Relaxed crystal structures

Ba3Sc4O9 (R-3m), relaxed in r2SCAN+rVV10:
{"group": "R-3m", "cell": {"a": 5.769, "c": 23.741}, "sites": [["Ba", "3a", 0, 0, 0], ["Ba", "6c", 0, 0, 0.4214], ["Sc", "6c", 0, 0, 0.1579], ["Sc", "6c", 0, 0, 0.2822], ["O", "9e", 0.5, 0, 0], ["O", "18h", 0.1616, 0.8384, 0.7768]]}

ScOF (P42/m), relaxed in r2SCAN+rVV10:
{"group": "P4_2/m", "cell": {"a": 6.788, "c": 3.211}, "sites": [["Sc", "4j", 0.7586, 0.2271, 0], ["O", "4j", 0.0516, 0.2613, 0], ["F", "4j", 0.444, 0.2669, 0]]}

CsScO2 (C2/c), relaxed in r2SCAN+rVV10:
{"group": "C2/c", "cell": {"a": 8.075, "b": 9.79, "c": 5.7, "beta": 123.08}, "sites": [["Cs", "4e", 0, 0.3592, 0.25], ["Sc", "4e", 0, 0.9751, 0.25], ["O", "8f", 0.1513, 0.0915, 0.1486]]}

CsSc3O5 (Pnma), relaxed in r2SCAN+rVV10:
{"group": "Pnma", "cell": {"a": 9.952, "b": 3.233, "c": 15.925}, "sites": [["Cs", "4c", 0.532, 0.25, 0.1151], ["Sc", "4c", 0.1869, 0.25, 0.1837], ["Sc", "4c", 0.8548, 0.25, 0.9884], ["Sc", "4c", 0.0982, 0.25, 0.8362], ["O", "4c", 0.3186, 0.25, 0.2811], ["O", "4c", 0.0229, 0.25, 0.081], ["O", "4c", 0.7328, 0.25, 0.8886], ["O", "4c", 0.9258, 0.25, 0.7696], ["O", "4c", 0.2146, 0.25, 0.9465]]}

CsScO2 (P21/m), relaxed in r2SCAN+rVV10:
{"group": "P2_1/m", "cell": {"a": 9.361, "b": 3.34, "c": 12.788, "beta": 90.18}, "sites": [["Cs", "2e", 0.499, 0.75, 0.3689], ["Cs", "2e", 0.5042, 0.25, 0.1204], ["Cs", "2e", 0.8416, 0.75, 0.5392], ["Sc", "2e", 0.8497, 0.25, 0.2594], ["Sc", "2e", 0.1447, 0.25, 0.9664], ["Sc", "2e", 0.8536, 0.25, 0.8099], ["O", "2e", 0.7216, 0.25, 0.3782], ["O", "2e", 0.9988, 0.25, 0.101], ["O", "2e", 0.2503, 0.25, 0.8292], ["O", "2e", 0.0138, 0.25, 0.7014], ["O", "2e", 0.759, 0.25, 0.9636], ["O", "2e", 0.2526, 0.25, 0.2424]]}

ScO(NO3) (I4/m), relaxed in r2SCAN+rVV10:
{"group": "I4/m", "cell": {"a": 13.551, "c": 3.261}, "sites": [["Sc", "8h", 0.6213, 0.8877, 0], ["N", "8h", 0.8238, 0.1357, 0], ["O", "8h", 0.5269, 0.129, 0], ["O", "8h", 0.7254, 0.1383, 0], ["O", "8h", 0.8666, 0.2164, 0], ["O", "8h", 0.8648, 0.0575, 0]]}

ScO(NO3) (I4), relaxed in r2SCAN+rVV10:
{"group": "I4", "cell": {"a": 13.212, "c": 3.29}, "sites": [["Sc", "8c", 0.6254, 0.8888, 0], ["N", "8c", 0.8255, 0.1392, 0.0912], ["O", "8c", 0.5253, 0.1309, 0.0033], ["O", "8c", 0.7278, 0.1474, 0.0059], ["O", "8c", 0.8816, 0.2061, -0.0503], ["O", "8c", 0.8541, 0.0702, 0.2971]]}

Cs6Sc8O15 (C2/m), relaxed in r2SCAN+rVV10:
{"group": "C2/m", "cell": {"a": 30.617, "b": 3.314, "c": 9.481, "beta": 91.83}, "sites": [["Cs", "4i", 0.6874, 0, 0.503], ["Cs", "4i", 0.0729, 0, 0.5071], ["Cs", "4i", 0.7655, 0, 0.1612], ["Sc", "4i", 0.1526, 0, 0.1587], ["Sc", "4i", 0.5605, 0, 0.1474], ["Sc", "4i", 0.9692, 0, 0.1415], ["Sc", "4i", 0.3773, 0, 0.1425], ["O", "4i", 0.2031, 0, 0.2819], ["O", "4i", 0.6158, 0, 0.2602], ["O", "4i", 0.0297, 0, 0.2343], ["O", "4i", 0.4428, 0, 0.2309], ["O", "4i", 0.8592, 0, 0.2486], ["O", "4i", 0.667, 0, 0.0223], ["O", "4i", 0.0851, 0, 0.0076], ["O", "2b", 0, 0.5, 0]]}

ScO(OH) (I4/m), relaxed in r2SCAN+rVV10:
{"group": "I4/m", "cell": {"a": 10.882, "c": 3.214}, "sites": [["Sc", "8h", 0.3511, 0.146, 0], ["O", "8h", 0.5349, 0.1691, 0], ["O", "8h", 0.1591, 0.2104, 0], ["H", "8h", 0.0874, 0.159, 0]]}

ScO(OH) (I4/m), relaxed in r2SCAN:
{"group": "I4/m", "cell": {"a": 10.928, "c": 3.22}, "sites": [["Sc", "8h", 0.3514, 0.1458, 0], ["O", "8h", 0.5349, 0.1687, 0], ["O", "8h", 0.1596, 0.211, 0], ["H", "8h", 0.0887, 0.1593, 0]]}

Cs6Sc8O15 (C2/m), relaxed in LDA:
{"group": "C2/m", "cell": {"a": 30.151, "b": 3.262, "c": 9.307, "beta": 91.98}, "sites": [["Cs", "4i", 0.6884, 0, 0.5044], ["Cs", "4i", 0.0748, 0, 0.5065], ["Cs", "4i", 0.7656, 0, 0.1605], ["Sc", "4i", 0.1531, 0, 0.1597], ["Sc", "4i", 0.561, 0, 0.1471], ["Sc", "4i", 0.9694, 0, 0.1426], ["Sc", "4i", 0.3772, 0, 0.1424], ["O", "4i", 0.2042, 0, 0.2842], ["O", "4i", 0.6167, 0, 0.2621], ["O", "4i", 0.0305, 0, 0.235], ["O", "4i", 0.4429, 0, 0.233], ["O", "4i", 0.8588, 0, 0.2495], ["O", "4i", 0.6677, 0, 0.0232], ["O", "4i", 0.0856, 0, 0.0069], ["O", "2b", 0, 0.5, 0]]}
